Relaxed structures: P4/mbm Nb3B2(110) on C2/c Y2SiO5(20-1)

2 cells of Nb3B2(110) on 1 of Y2SiO5(20-1), with [001] along [010]; the film is strained by +2.0% and +1.9% in the plane and −0.8% along its normal. The learned potential PET-MAD placed the film on the substrate, for up to three pairs of terminations. DFT then relaxed up to 6 Å on each side of the interface, with the rest of the substrate held and the rest of the film rigid, and the same atoms of each slab alone.

The interface (24 B, 36 Nb, 60 O, 12 Si and 24 Y atoms), relaxed in r2SCAN+rVV10:
156
Lattice="6.704 0 0 -3.352 8.9375 0 0 0 48" pbc="T T F"
O 3.131 0.918 7.063
O 0.349 5.807 7.615
Y -1.746 5.235 8.002
O -1.769 7.508 8.02
O 3.585 3.387 8.097
Si 2.755 1.951 8.216
Y 0.362 7.988 8.191
O 2.525 8.719 8.439
O 1.224 2.347 8.688
O 3.182 6.132 9.034
Si 3.66 7.705 9.011
Y 5.622 1.935 9.082
Y 1.448 4.76 9.17
O 3.427 1.187 9.546
O -0.762 4.146 9.552
O 0.807 6.858 10.168
O -2.512 8.215 10.454
O -0.612 1.834 11.116
Y 1.714 1.258 11.261
O 1.453 3.858 11.441
Si 0.591 7.222 11.721
Y -0.814 4.036 11.787
O 3.839 4.965 11.888
O -0.071 8.68 11.997
O 3.361 2.421 12.344
O -0.438 6.15 12.374
Si 2.741 3.924 12.477
Y -2.503 7.116 12.463
O 1.938 7.293 12.672
Y 5.062 0.92 12.865
O 0.649 0.375 13.073
O -0.982 2.968 13.738
O 2.37 4.363 13.985
O 4.001 6.956 14.65
Y 1.71 6.412 14.858
O 5.29 0.038 15.05
Si -0.611 3.407 15.245
Y 0.849 0.216 15.26
O 2.914 1.182 15.348
O 0.008 4.911 15.379
O 0.438 2.356 15.913
O -0.008 7.564 15.883
Si 3.963 0.131 16.017
Y 2.503 3.322 16.002
O 4.766 3.5 16.212
Y -1.71 6.064 16.404
O 2.703 5.519 16.612
O -2.37 8.112 17.277
O 4.334 0.57 17.524
O 2.703 3.162 18.189
Y 4.994 2.618 18.397
O -1.938 5.182 18.589
Y 2.503 5.36 18.799
Si -2.741 8.551 18.785
O -0.008 1.117 18.918
O 0.438 6.325 18.888
O 0.009 3.771 19.422
O 2.914 7.5 19.453
Y 0.849 8.466 19.541
Si -0.611 5.274 19.556
O -1.414 8.643 19.751
Y 1.71 2.27 19.943
O 4.001 1.725 20.151
O 2.37 4.318 20.816
O -0.982 5.713 21.064
O 0.649 8.306 21.728
Y -1.642 7.761 21.936
O 1.938 1.388 22.129
Y 4.207 1.551 22.339
O -0.444 2.564 22.293
Si 2.755 4.753 22.325
O 3.353 6.267 22.447
O 6.638 0.036 22.91
Si 0.578 1.527 23.004
O 3.828 3.709 22.965
Y -0.821 4.667 23.081
O 1.44 4.828 23.311
Y 1.643 7.399 23.49
O -0.671 6.861 23.702
O 4.267 0.457 24.395
O 0.906 2.034 24.499
O -0.623 4.525 25.318
Y 1.617 3.946 25.553
O 1.311 6.428 25.639
O 3.612 7.658 25.576
Si 3.874 0.931 25.891
O 3.337 2.463 25.904
Y -0.962 6.671 25.869
Y 0.642 0.794 26.312
O 3.507 5.204 26.324
Si 2.711 6.614 26.431
O -0.614 8.875 26.542
O 5.197 0.968 26.853
Y 5.054 3.523 26.993
O 0.556 2.829 27.185
O 2.363 7.068 27.949
Nb 5.704 0.122 29.044
Nb -0.951 8.909 28.99
Nb 0.711 2.392 29.226
Nb 0.723 6.757 29.404
Nb 4.055 6.825 29.396
Nb 4.018 2.252 29.584
Nb -0.986 4.531 30.218
Nb 2.397 4.487 30.254
B 0.712 0.067 30.718
B 4.048 0.02 30.753
B 0.702 3.544 31.612
B 0.702 5.473 31.638
B 4.061 5.492 31.638
Nb 2.384 1.635 31.669
Nb 5.728 1.637 31.663
B 4.06 3.572 31.67
Nb -0.969 7.395 31.679
Nb 2.385 7.393 31.66
B 0.71 0.044 32.572
B 4.06 0.041 32.591
Nb -0.967 4.513 33.212
Nb 2.379 4.52 33.208
Nb 0.703 2.291 33.824
Nb 4.057 2.286 33.832
Nb 0.707 6.739 33.829
Nb 4.061 6.743 33.827
Nb 2.383 0.047 34.443
Nb 5.735 0.047 34.443
B 0.707 4.515 35.074
B 4.059 4.515 35.074
B 0.708 0.976 35.994
B 4.06 0.976 35.994
Nb -0.968 2.929 35.995
Nb 2.384 2.929 35.995
Nb -0.97 6.101 35.994
Nb 2.382 6.101 35.994
B -2.646 8.055 35.993
B 0.706 8.055 35.993
B 0.707 4.516 36.892
B 4.059 4.516 36.892
Nb 2.384 0.047 37.541
Nb 5.736 0.047 37.541
Nb 0.709 2.259 38.188
Nb 4.061 2.259 38.188
Nb 0.709 6.773 38.188
Nb 4.061 6.773 38.188
Nb -0.967 4.515 38.799
Nb 2.385 4.515 38.799
B 0.707 0.046 39.291
B 4.059 0.046 39.291
B 0.708 3.642 40.141
B 4.06 3.642 40.141
B 0.708 5.396 40.141
B 4.06 5.396 40.141
Nb 2.385 1.547 40.357
Nb 5.737 1.547 40.357
Nb -0.965 7.484 40.355
Nb 2.387 7.484 40.355
B 0.71 0.05 40.985
B 4.062 0.05 40.985

The strained slab of P4/mbm Nb3B2(110) alone (24 B and 36 Nb atoms), relaxed in r2SCAN+rVV10:
60
Lattice="6.704 0 0 -3.352 8.9375 0 0 0 25.6" pbc="T T F"
Nb 2.433 0.005 6.841
Nb 5.785 0.005 6.841
Nb 0.758 2.167 7.199
Nb 4.11 2.167 7.199
Nb 0.756 6.781 7.198
Nb 4.108 6.782 7.198
Nb -0.919 4.473 7.974
Nb 2.433 4.473 7.974
B 0.757 0.005 8.541
B 4.109 0.004 8.541
Nb 2.433 1.603 9.44
Nb 5.785 1.603 9.44
B 0.758 3.513 9.39
B 4.11 3.513 9.39
B 0.756 5.434 9.39
B 4.108 5.434 9.39
Nb -0.919 7.343 9.44
Nb 2.433 7.343 9.44
B 0.757 0.004 10.372
B 4.109 0.004 10.372
Nb -0.919 4.473 10.968
Nb 2.433 4.473 10.968
Nb 0.757 2.255 11.597
Nb 4.109 2.254 11.597
Nb 0.757 6.691 11.597
Nb 4.109 6.691 11.597
Nb 2.433 0.004 12.211
Nb 5.785 0.004 12.211
B 0.757 4.472 12.842
B 4.109 4.472 12.842
B 0.758 0.934 13.762
B 4.11 0.934 13.762
Nb -0.919 2.886 13.763
Nb 2.433 2.886 13.763
Nb -0.92 6.059 13.762
Nb 2.432 6.059 13.762
B -2.596 8.012 13.761
B 0.756 8.012 13.761
B 0.756 4.473 14.66
B 4.108 4.473 14.66
Nb 2.434 0.004 15.309
Nb 5.786 0.004 15.309
Nb 0.759 2.216 15.956
Nb 4.111 2.216 15.956
Nb 0.758 6.731 15.956
Nb 4.11 6.731 15.956
Nb -0.917 4.472 16.567
Nb 2.435 4.472 16.567
B 0.757 0.004 17.059
B 4.109 0.004 17.059
B 0.757 3.599 17.909
B 4.109 3.599 17.909
B 0.758 5.354 17.909
B 4.11 5.354 17.909
Nb 2.435 1.504 18.125
Nb 5.787 1.504 18.125
Nb -0.915 7.441 18.123
Nb 2.437 7.441 18.123
B 0.76 0.007 18.753
B 4.112 0.007 18.753

The interface (24 B, 36 Nb, 60 O, 12 Si and 24 Y atoms), relaxed in r2SCAN+rVV10:
156
Lattice="6.704 0 0 -3.352 8.9375 0 0 0 48" pbc="T T F"
O 3.131 0.918 7.184
O 0.349 5.807 7.735
Y -1.746 5.235 8.122
O -1.769 7.508 8.14
O 3.585 3.387 8.217
Si 2.755 1.951 8.336
Y 0.362 7.988 8.311
O 2.525 8.719 8.559
O 1.224 2.347 8.808
Si 3.66 7.705 9.131
Y 5.622 1.935 9.203
O 3.182 6.132 9.154
Y 1.448 4.76 9.29
O 3.427 1.187 9.667
O -0.762 4.146 9.672
O 0.807 6.858 10.288
O -2.512 8.215 10.574
O -0.612 1.834 11.237
Y 1.714 1.258 11.381
O 1.453 3.858 11.561
Si 0.591 7.222 11.841
Y -0.814 4.036 11.907
O 3.839 4.965 12.008
O -0.071 8.68 12.117
O 3.361 2.421 12.464
O -0.438 6.15 12.494
Si 2.741 3.924 12.598
Y -2.503 7.116 12.583
O 1.938 7.293 12.793
Y 5.062 0.92 12.985
O 0.649 0.375 13.193
O -0.982 2.968 13.858
O 2.37 4.363 14.105
O 4.001 6.956 14.77
Y 1.71 6.412 14.978
O 5.29 0.038 15.17
Y 0.849 0.216 15.38
Si -0.611 3.407 15.365
O 2.914 1.182 15.468
O 0.008 4.911 15.499
O 0.438 2.356 16.034
O -0.008 7.564 16.003
Si 3.963 0.131 16.137
Y 2.503 3.322 16.122
O 4.766 3.5 16.332
Y -1.71 6.064 16.524
O 2.703 5.519 16.732
O -2.37 8.112 17.397
O 4.334 0.57 17.645
O 2.703 3.162 18.309
Y 4.994 2.618 18.517
O -1.938 5.182 18.709
Y 2.503 5.36 18.919
Si -2.741 8.551 18.905
O -0.008 1.117 19.038
O 0.438 6.325 19.008
O 0.009 3.771 19.543
O 2.914 7.5 19.573
Si -0.611 5.274 19.676
Y 0.849 8.466 19.661
O -1.414 8.643 19.871
Y 1.71 2.27 20.063
O 4.001 1.725 20.271
O 2.37 4.318 20.936
O -0.982 5.713 21.184
O 0.649 8.306 21.849
Y -1.642 7.761 22.057
O 1.938 1.388 22.249
Si 2.771 4.764 22.431
Y 4.199 1.572 22.477
O 3.374 6.269 22.532
O -0.423 2.498 22.68
O 3.817 3.723 23.125
O -3.308 8.88 23.139
Y -0.797 4.667 23.204
Si 0.661 1.446 23.313
O 1.453 4.847 23.395
Y 1.652 7.421 23.541
O -0.654 6.855 23.832
O 4.303 0.484 24.419
O 1.103 1.856 24.805
O -0.403 4.527 25.375
Y 1.8 3.854 25.527
O 1.542 6.584 25.702
Si 4.098 0.907 25.975
Y -0.767 6.721 25.996
O 3.412 2.399 26.142
O 3.705 5.201 26.155
O -2.761 7.792 26.296
Si 2.931 6.578 26.508
O 5.545 1.168 26.676
O -0.277 8.791 26.659
Y 5.269 3.432 26.888
Y 1.03 0.904 27.253
O 0.754 3.113 27.408
O 2.495 6.583 28.118
B 2.422 5.364 28.915
B -0.977 5.456 28.856
Nb 0.731 3.854 29.394
Nb 0.654 7.004 29.582
B 2.356 0.064 29.699
Nb 4.079 3.899 29.731
Nb -2.549 7.02 29.65
B 5.736 0.165 29.782
B 2.403 1.851 29.761
B 5.703 1.9 29.752
B -0.935 5.47 30.6
B 2.377 5.483 30.628
Nb 0.705 1.015 31.097
Nb 4.049 0.983 31.112
Nb 2.383 7.701 31.743
Nb -0.951 3.247 31.777
Nb 2.386 3.246 31.764
Nb -0.944 7.707 31.806
Nb 0.72 5.46 32.399
Nb 4.081 5.478 32.415
B 2.389 1.011 33.04
B 5.744 1 33.038
Nb 0.719 2.596 33.927
Nb 4.068 2.596 33.945
B -0.957 4.53 33.942
B 2.397 4.534 33.939
B -0.96 6.407 33.947
B 2.396 6.42 33.937
Nb -2.637 8.347 33.936
Nb 0.717 8.349 33.94
B 2.393 1.004 34.854
B 5.745 1.004 34.854
Nb 0.717 5.472 35.484
Nb 4.069 5.472 35.484
Nb -0.958 3.235 36.094
Nb 2.394 3.235 36.094
Nb -0.959 7.711 36.094
Nb 2.393 7.711 36.094
Nb 0.717 1.005 36.723
Nb 4.069 1.005 36.723
B -0.959 5.472 37.325
B 2.393 5.472 37.325
Nb 0.718 3.88 38.246
Nb 4.07 3.88 38.246
Nb -2.634 7.067 38.244
Nb 0.718 7.067 38.244
B 2.392 0.053 38.294
B 5.744 0.053 38.294
B 2.392 1.955 38.295
B 5.744 1.955 38.295
B -0.959 5.474 39.15
B 2.393 5.474 39.15
Nb 0.716 1.004 39.71
Nb 4.068 1.004 39.71
Nb -0.959 3.289 40.502
Nb 2.393 3.289 40.502
Nb -0.958 7.666 40.5
Nb 2.394 7.666 40.5
Nb 0.72 5.476 40.85
Nb 4.072 5.476 40.85

The strained slab of P4/mbm Nb3B2(110) alone (24 B and 36 Nb atoms), relaxed in r2SCAN+rVV10:
60
Lattice="6.704 0 0 -3.352 8.9375 0 0 0 25.6" pbc="T T F"
B -0.938 5.457 6.847
B 2.414 5.457 6.847
Nb 0.739 3.969 7.516
Nb 4.091 3.969 7.516
Nb 0.738 6.946 7.516
Nb 4.09 6.946 7.516
B 2.416 0.132 7.702
B 5.768 0.132 7.702
B 2.413 1.845 7.702
B 5.765 1.845 7.702
B -0.938 5.457 8.573
B 2.414 5.457 8.573
Nb 0.738 0.989 9.02
Nb 4.09 0.989 9.02
Nb -0.936 3.237 9.649
Nb 2.416 3.237 9.649
Nb -0.939 7.678 9.649
Nb 2.413 7.678 9.649
Nb 0.738 5.457 10.318
Nb 4.09 5.457 10.318
B 2.414 0.989 10.948
B 5.766 0.989 10.948
Nb 0.74 2.583 11.833
Nb 4.091 2.583 11.833
B -0.937 4.51 11.841
B 2.415 4.51 11.841
B -0.938 6.404 11.841
B 2.414 6.404 11.841
Nb -2.615 8.332 11.833
Nb 0.737 8.332 11.833
B 2.414 0.989 12.753
B 5.766 0.989 12.753
Nb 0.738 5.457 13.383
Nb 4.09 5.457 13.383
Nb -0.937 3.22 13.993
Nb 2.415 3.22 13.993
Nb -0.938 7.696 13.993
Nb 2.414 7.696 13.993
Nb 0.738 0.99 14.622
Nb 4.09 0.99 14.622
B -0.938 5.457 15.224
B 2.414 5.457 15.224
Nb 0.739 3.865 16.145
Nb 4.091 3.865 16.145
Nb -2.612 7.052 16.143
Nb 0.74 7.052 16.143
B 2.413 0.038 16.193
B 5.765 0.038 16.193
B 2.413 1.94 16.194
B 5.765 1.94 16.194
B -0.938 5.459 17.049
B 2.414 5.459 17.049
Nb 0.737 0.99 17.609
Nb 4.089 0.99 17.609
Nb -0.938 3.274 18.401
Nb 2.414 3.274 18.401
Nb -0.937 7.652 18.399
Nb 2.415 7.652 18.399
Nb 0.741 5.462 18.749
Nb 4.093 5.462 18.749

The interface (24 B, 36 Nb, 60 O, 12 Si and 24 Y atoms), relaxed in r2SCAN+rVV10:
156
Lattice="6.704 0 0 -3.352 8.9375 0 0 0 48" pbc="T T F"
O 3.131 0.918 6.762
O 0.349 5.807 7.314
Y -1.746 5.235 7.701
O -1.769 7.508 7.719
O 3.585 3.387 7.796
Si 2.755 1.951 7.915
Y 0.362 7.988 7.89
O 2.525 8.719 8.138
O 1.224 2.347 8.387
O 3.182 6.132 8.733
Si 3.66 7.705 8.71
Y 5.622 1.935 8.782
Y 1.448 4.76 8.869
O 3.427 1.187 9.246
O -0.762 4.146 9.251
O 0.807 6.858 9.867
O -2.512 8.215 10.153
O -0.612 1.834 10.816
Y 1.714 1.258 10.96
O 1.453 3.858 11.14
Si 0.591 7.222 11.42
Y -0.814 4.036 11.486
O 3.839 4.965 11.587
O -0.071 8.68 11.696
O 3.361 2.421 12.043
O -0.438 6.15 12.073
Si 2.741 3.924 12.176
Y -2.503 7.116 12.162
O 1.938 7.293 12.372
Y 5.062 0.92 12.564
O 0.649 0.375 12.772
O -0.982 2.968 13.437
O 2.37 4.363 13.684
O 4.001 6.956 14.349
Y 1.71 6.412 14.557
O 5.29 0.038 14.749
Si -0.611 3.407 14.944
Y 0.849 0.216 14.959
O 2.914 1.182 15.047
O 0.008 4.911 15.078
O 0.438 2.356 15.613
O -0.008 7.564 15.582
Si 3.963 0.131 15.716
Y 2.503 3.322 15.701
O 4.766 3.5 15.911
Y -1.71 6.064 16.103
O 2.703 5.519 16.311
O -2.37 8.112 16.976
O 4.334 0.57 17.223
O 2.703 3.162 17.888
Y 4.994 2.618 18.096
O -1.938 5.182 18.288
Y 2.503 5.36 18.498
Si -2.741 8.551 18.484
O -0.008 1.117 18.617
O 0.438 6.325 18.587
O 0.009 3.771 19.122
O 2.914 7.5 19.152
Y 0.849 8.466 19.24
Si -0.611 5.274 19.255
O -1.414 8.643 19.45
Y 1.71 2.27 19.642
O 4.001 1.725 19.85
O 2.37 4.318 20.515
O -0.982 5.713 20.763
O 0.649 8.306 21.427
Y -1.642 7.761 21.636
O 1.938 1.388 21.828
Y 4.208 1.561 22.031
O -0.448 2.578 22.049
Si 2.725 4.756 22.03
O 3.354 6.259 22.182
O 6.628 0.037 22.598
Si 0.584 1.52 22.716
O 3.779 3.699 22.681
Y -0.876 4.681 22.812
O 1.394 4.856 22.992
Y 1.635 7.421 23.211
O -0.677 6.898 23.404
O 4.28 0.534 24.118
O 0.966 1.991 24.209
O -0.731 4.564 25.035
Y 1.598 3.998 25.222
O 1.291 6.441 25.36
O 3.56 7.741 25.362
Y -1.035 6.681 25.548
Si 3.859 1.03 25.591
O 3.352 2.557 25.709
Y 0.632 0.954 26.101
O 3.509 5.24 26.092
O 2.718 0.025 26.231
Si 2.686 6.635 26.174
O 5.159 1.046 26.607
O 0.492 2.987 26.761
Y 5.113 3.53 26.918
O 2.327 6.978 27.712
Nb -0.906 8.774 28.471
Nb 5.494 0.113 28.573
Nb 0.632 6.777 29.184
Nb 4.019 6.825 29.168
B 5.648 2.219 29.799
B 2.299 2.2 29.867
Nb 0.636 3.778 30.534
Nb 3.977 3.794 30.53
Nb 0.642 0.674 30.57
Nb 3.964 0.664 30.634
B -1.048 5.829 30.607
B 2.334 5.825 30.627
B -1.036 7.69 30.629
B 2.316 7.691 30.608
B 5.658 2.31 31.546
B 2.298 2.288 31.6
Nb 0.633 6.746 32.148
Nb 3.994 6.755 32.143
Nb -1.04 4.518 32.711
Nb 2.307 4.522 32.716
Nb 2.302 0.045 32.784
Nb 5.667 0.048 32.775
Nb 0.628 2.295 33.381
Nb 3.983 2.304 33.394
B -1.042 6.743 34.014
B 2.31 6.75 34.015
B 2.308 1.366 34.92
B 5.66 1.366 34.92
B -1.042 3.226 34.921
B 2.309 3.226 34.921
Nb 0.633 5.178 34.922
Nb 3.985 5.178 34.922
Nb -2.72 8.351 34.921
Nb 0.632 8.351 34.921
B -1.043 6.765 35.841
B 2.309 6.765 35.841
Nb 0.634 2.309 36.452
Nb 3.986 2.309 36.452
Nb 2.309 0.061 37.05
Nb 5.661 0.061 37.05
Nb -1.042 4.521 37.144
Nb 2.31 4.521 37.144
Nb 0.633 6.776 37.702
Nb 3.985 6.776 37.702
B 2.309 2.315 38.256
B 5.661 2.315 38.256
Nb 0.635 0.673 39.174
Nb 3.987 0.673 39.174
B -1.042 7.734 39.225
B 2.31 7.734 39.225
Nb 0.634 3.746 39.319
Nb 3.986 3.746 39.319
B -1.044 5.876 39.252
B 2.308 5.876 39.252
B 2.309 2.192 39.977
B 5.661 2.192 39.977
Nb 0.634 6.889 40.649
Nb 3.986 6.889 40.649
Nb 2.311 0.07 41.272
Nb 5.663 0.07 41.272

The strained slab of P4/mbm Nb3B2(110) alone (24 B and 36 Nb atoms), relaxed in r2SCAN+rVV10:
60
Lattice="6.704 0 0 -3.352 8.9375 0 0 0 25.92" pbc="T T F"
Nb 2.294 0.016 6.574
Nb 5.646 0.016 6.574
Nb 0.624 6.906 7.202
Nb 3.976 6.906 7.202
B 2.298 2.208 7.93
B 5.649 2.208 7.93
Nb 0.625 3.773 8.583
Nb 3.977 3.773 8.583
B -1.053 5.858 8.585
B 2.299 5.858 8.585
B -1.051 7.732 8.626
B 2.301 7.732 8.626
Nb 0.621 0.697 8.671
Nb 3.973 0.697 8.671
B 2.3 2.308 9.657
B 5.652 2.308 9.657
Nb 0.624 6.778 10.174
Nb 3.976 6.778 10.174
Nb -1.052 4.547 10.741
Nb 2.3 4.547 10.741
Nb 2.299 0.06 10.823
Nb 5.651 0.06 10.823
Nb 0.623 2.325 11.442
Nb 3.975 2.325 11.442
B -1.053 6.765 12.048
B 2.299 6.765 12.048
B 2.298 1.389 12.96
B 5.65 1.389 12.96
B -1.052 3.248 12.961
B 2.3 3.248 12.961
Nb 0.623 5.201 12.962
Nb 3.975 5.201 12.962
Nb -2.73 8.373 12.961
Nb 0.622 8.373 12.961
B -1.053 6.787 13.882
B 2.299 6.787 13.882
Nb 0.624 2.331 14.492
Nb 3.976 2.331 14.492
Nb 2.299 0.084 15.09
Nb 5.651 0.084 15.09
Nb -1.052 4.544 15.184
Nb 2.3 4.544 15.184
Nb 0.623 6.799 15.742
Nb 3.975 6.799 15.742
B 2.299 2.338 16.296
B 5.651 2.338 16.296
Nb 0.625 0.696 17.214
Nb 3.977 0.696 17.214
B -1.054 5.898 17.293
B 2.298 5.898 17.293
B -1.052 7.757 17.265
B 2.3 7.757 17.265
Nb 0.624 3.769 17.359
Nb 3.976 3.769 17.359
B 2.299 2.215 18.018
B 5.651 2.215 18.018
Nb 0.625 6.912 18.689
Nb 3.976 6.912 18.689
Nb 2.301 0.093 19.312
Nb 5.653 0.093 19.312
